Relaxed crystal structures

La2CrN3 (Immm), relaxed in r2SCAN:
{"group": "Immm", "cell": {"a": 3.81, "b": 3.661, "c": 13.162}, "sites": [["La", "4i", 0, 0, 0.349], ["Cr", "2a", 0, 0, 0], ["N", "4i", 0, 0, 0.16], ["N", "2b", 0.5, 0, 0]]}

Cs2CrS3 (C2/m), relaxed in r2SCAN:
{"group": "C2/m", "cell": {"a": 13.723, "b": 7.249, "c": 9.976, "beta": 124.85}, "sites": [["Cs", "4i", 0.2971, 0.5, 0.1821], ["Cs", "4i", 0.0805, 0.5, 0.3565], ["Cr", "4i", 0.1061, 0, 0.1651], ["S", "4i", 0.2821, 0, 0.2238], ["S", "4i", 0.1087, 0, 0.3802], ["S", "4g", 0, 0.2344, 0]]}

K2Cr3S4 (Cm), relaxed in r2SCAN:
{"group": "Cm", "cell": {"a": 6.253, "b": 13.975, "c": 5.692, "beta": 119.87}, "sites": [["K", "4b", 0, 0.1785, 0], ["Cr", "2a", 0.0143, 0, 0.5262], ["Cr", "2a", 0.4932, 0, 0.995], ["Cr", "2a", 0.5235, 0, 0.5076], ["S", "4b", 0.1933, 0.3839, 0.3409], ["S", "4b", 0.3307, 0.1165, 0.6471]]}
